Relaxed structures: Lu5Si3O

One point defect at a time was put into Lu5Si3O: O vacancy; Lu vacancy (17-fold site). The perfect cell has 36 atoms. Its lattice was held, and the atoms relaxed.

Lu5Si3O (Fmmm), relaxed in r2SCAN:
{"group": "Fmmm", "cell": {"a": 10.605, "b": 10.605, "c": 13.006}, "sites": [["Lu", "8e", 0.25, 0.25, 0], ["Lu", "16m", 0, 0.1555, 0.1439], ["Lu", "16n", 0.1557, 0, 0.3562], ["O", "8i", 0, 0, 0.2502], ["Si", "8f", 0.25, 0.25, 0.25], ["Si", "8g", 0.1397, 0, 0], ["Si", "8h", 0, 0.1399, 0.5]]}

Lu5Si3O (Fmmm), relaxed in PBEsol:
{"group": "Fmmm", "cell": {"a": 10.437, "b": 10.437, "c": 12.976}, "sites": [["Lu", "8e", 0.25, 0.25, 0], ["Lu", "16m", 0, 0.1582, 0.1456], ["Lu", "16n", 0.1584, 0, 0.3545], ["O", "8i", 0, 0, 0.2501], ["Si", "8f", 0.25, 0.25, 0.25], ["Si", "8g", 0.1329, 0, 0], ["Si", "8h", 0, 0.133, 0.5]]}

Lu5Si3O (Fmmm), relaxed in r2SCAN+D4:
{"group": "Fmmm", "cell": {"a": 10.57, "b": 10.57, "c": 12.976}, "sites": [["Lu", "8e", 0.25, 0.25, 0], ["Lu", "16m", 0, 0.156, 0.1441], ["Lu", "16n", 0.1562, 0, 0.356], ["O", "8i", 0, 0, 0.2502], ["Si", "8f", 0.25, 0.25, 0.25], ["Si", "8g", 0.1389, 0, 0], ["Si", "8h", 0, 0.1391, 0.5]]}

A neutral O vacancy in Lu5Si3O (Fmmm), 36-atom cell, relaxed in r2SCAN:
{"group": "Amm2", "cell": {"a": 10.605, "b": 10.605, "c": 13.006}, "sites": [["Lu", "4c", 0.1559, 0, 0.394], ["Lu", "4c", 0.1588, 0, 0.1045], ["Lu", "4c", 0.3445, 0, 0.6069], ["Lu", "4c", 0.3465, 0, 0.8938], ["Lu", "4d", 0, 0.1556, 0.6066], ["Lu", "4d", 0, 0.1562, 0.8938], ["Lu", "4e", 0.5, 0.154, 0.1049], ["Lu", "4e", 0.5, 0.1581, 0.3954], ["Lu", "8f", 0.2496, 0.2499, 0.2498], ["O", "2a", 0, 0, 0.5006], ["O", "2a", 0, 0, 0.9994], ["O", "2b", 0.5, 0, 0.5009], ["Si", "4c", 0.1418, 0, 0.7513], ["Si", "4c", 0.3608, 0, 0.2502], ["Si", "4d", 0, 0.1384, 0.2496], ["Si", "4e", 0.5, 0.1435, 0.7487], ["Si", "8f", 0.2486, 0.2493, 0.5002]]}

A neutral O vacancy in Lu5Si3O (Fmmm), 36-atom cell, relaxed in PBEsol:
{"group": "Amm2", "cell": {"a": 10.437, "b": 10.437, "c": 12.976}, "sites": [["Lu", "4c", 0.1585, 0, 0.3956], ["Lu", "4c", 0.1612, 0, 0.1031], ["Lu", "4c", 0.3418, 0, 0.6049], ["Lu", "4c", 0.3433, 0, 0.8953], ["Lu", "4d", 0, 0.1582, 0.6048], ["Lu", "4d", 0, 0.1588, 0.8955], ["Lu", "4e", 0.5, 0.1574, 0.104], ["Lu", "4e", 0.5, 0.1609, 0.3967], ["Lu", "8f", 0.2497, 0.2499, 0.7499], ["O", "2a", 0, 0, 0.5002], ["O", "2a", 0, 0, 0.9993], ["O", "2b", 0.5, 0, 0.5009], ["Si", "4c", 0.1345, 0, 0.7509], ["Si", "4c", 0.3673, 0, 0.2495], ["Si", "4d", 0, 0.1315, 0.2496], ["Si", "4e", 0.5, 0.136, 0.7497], ["Si", "8f", 0.2494, 0.2499, 0.5002]]}

A neutral O vacancy in Lu5Si3O (Fmmm), 36-atom cell, relaxed in r2SCAN+D4:
{"group": "Amm2", "cell": {"a": 10.57, "b": 10.57, "c": 12.976}, "sites": [["Lu", "4c", 0.1564, 0, 0.3942], ["Lu", "4c", 0.1593, 0, 0.1043], ["Lu", "4c", 0.3441, 0, 0.6068], ["Lu", "4c", 0.3462, 0, 0.894], ["Lu", "4d", 0, 0.156, 0.6065], ["Lu", "4d", 0, 0.1567, 0.8939], ["Lu", "4e", 0.5, 0.1544, 0.1045], ["Lu", "4e", 0.5, 0.1585, 0.3955], ["Lu", "8f", 0.2496, 0.2499, 0.2498], ["O", "2a", 0, 0, 0.5006], ["O", "2a", 0, 0, 0.9993], ["O", "2b", 0.5, 0, 0.501], ["Si", "4c", 0.141, 0, 0.7514], ["Si", "4c", 0.3617, 0, 0.2501], ["Si", "4d", 0, 0.1376, 0.2496], ["Si", "4e", 0.5, 0.1428, 0.7487], ["Si", "8f", 0.2486, 0.2493, 0.5002]]}

A neutral Lu vacancy (17-fold site) in Lu5Si3O (Fmmm), 36-atom cell, relaxed in r2SCAN:
35
Lattice="-3.7495 -3.7495 -6.503 -3.7495 -3.7495 6.503 -7.4991 7.4991 0" pbc="T T T"
Lu -4.784 -1.034 -4.67
Lu -10.06 1.189 -4.669
O -11.206 0.043 -3.257
Si -7.501 0.016 -3.294
Si -11.233 3.748 -3.294
O -7.538 3.71 -3.248
O -3.831 -0.082 -3.107
Lu -6.337 -2.587 -1.869
Lu -10.044 -1.132 -1.882
Lu -12.381 1.205 -1.882
Lu -2.632 -1.201 -1.839
Lu -4.95 1.118 -1.839
Lu -8.689 2.56 -1.831
Si -6.471 -4.821 -0.1
Si -8.57 -2.722 -0.1
Si -12.282 -1.034 -0.022
Si -10.204 1.044 0.042
Si -2.632 1.117 -0.029
Si -6.464 2.689 0.011
Si -8.56 4.785 0.011
Si -4.855 -1.105 0.078
Lu -3.83 -3.716 0.253
Lu -7.465 -0.081 0.253
Lu -2.514 -1.096 1.82
Lu -4.846 1.235 1.82
Lu -10.127 -1.222 1.87
Lu -12.471 1.121 1.87
Lu -8.655 2.594 1.923
O -3.741 0.009 3.196
Si -7.592 0.126 3.309
Si -11.122 3.657 3.309
Lu -4.994 -1.244 4.411
Lu -10.103 1.145 4.616
Lu -7.486 0.015 6.377
Lu -11.234 3.762 6.377

A neutral Lu vacancy (17-fold site) in Lu5Si3O (Fmmm), 36-atom cell, relaxed in PBEsol:
35
Lattice="-3.69 -3.69 -6.4882 -3.69 -3.69 6.4882 -7.3801 7.3801 0" pbc="T T T"
Lu -4.755 -1.065 -4.615
Lu -9.884 1.186 -4.637
Si -7.378 0.011 -3.285
Si -11.059 3.692 -3.285
O -11.028 0.042 -3.241
O -7.417 3.653 -3.24
O -3.746 -0.056 -3.133
Lu -6.217 -2.526 -1.903
Lu -2.56 -1.191 -1.872
Lu -9.862 -1.134 -1.887
Lu -4.881 1.13 -1.872
Lu -12.204 1.208 -1.887
Lu -8.57 2.5 -1.849
Si -6.435 -4.684 -0.099
Si -8.374 -2.745 -0.099
Si -12.044 -0.974 -0.021
Si -4.694 -1.004 0.046
Si -10.082 0.989 0.041
Si -2.654 1.036 -0.026
Si -6.403 2.687 0.011
Si -8.383 4.667 0.011
Lu -3.778 -3.646 0.252
Lu -7.336 -0.088 0.252
Lu -9.943 -1.214 1.884
Lu -2.458 -1.112 1.852
Lu -12.284 1.127 1.884
Lu -4.802 1.232 1.852
Lu -8.533 2.538 1.937
O -3.691 -0.001 3.194
Si -7.455 0.112 3.303
Si -10.958 3.615 3.303
Lu -4.942 -1.252 4.391
Lu -9.928 1.143 4.592
Lu -3.679 -3.676 6.374
Lu -7.366 0.011 6.374

A neutral Lu vacancy (17-fold site) in Lu5Si3O (Fmmm), 36-atom cell, relaxed in r2SCAN+D4:
35
Lattice="-3.7371 -3.7371 -6.4878 -3.7371 -3.7371 6.4878 -7.4743 7.4743 0" pbc="T T T"
Lu -4.774 -1.037 -4.652
Lu -10.023 1.188 -4.655
Si -7.475 0.015 -3.284
Si -11.196 3.736 -3.284
O -11.169 0.043 -3.248
O -7.513 3.698 -3.24
O -3.81 -0.073 -3.105
Lu -6.313 -2.576 -1.87
Lu -10.007 -1.132 -1.879
Lu -12.344 1.204 -1.879
Lu -2.617 -1.197 -1.838
Lu -4.934 1.12 -1.838
Lu -8.663 2.548 -1.83
Si -6.459 -4.796 -0.099
Si -8.533 -2.722 -0.099
Si -12.236 -1.024 -0.022
Si -10.176 1.035 0.041
Si -2.63 1.107 -0.028
Si -6.448 2.685 0.011
Si -8.526 4.763 0.011
Si -4.833 -1.095 0.075
Lu -3.818 -3.703 0.25
Lu -7.44 -0.081 0.25
Lu -2.505 -1.099 1.819
Lu -4.836 1.232 1.819
Lu -10.088 -1.219 1.867
Lu -12.431 1.124 1.867
Lu -8.629 2.583 1.92
O -3.73 0.007 3.188
Si -7.564 0.122 3.301
Si -11.089 3.647 3.301
Lu -4.984 -1.247 4.394
Lu -10.067 1.144 4.605
Lu -3.723 -3.724 6.366
Lu -7.461 0.014 6.366
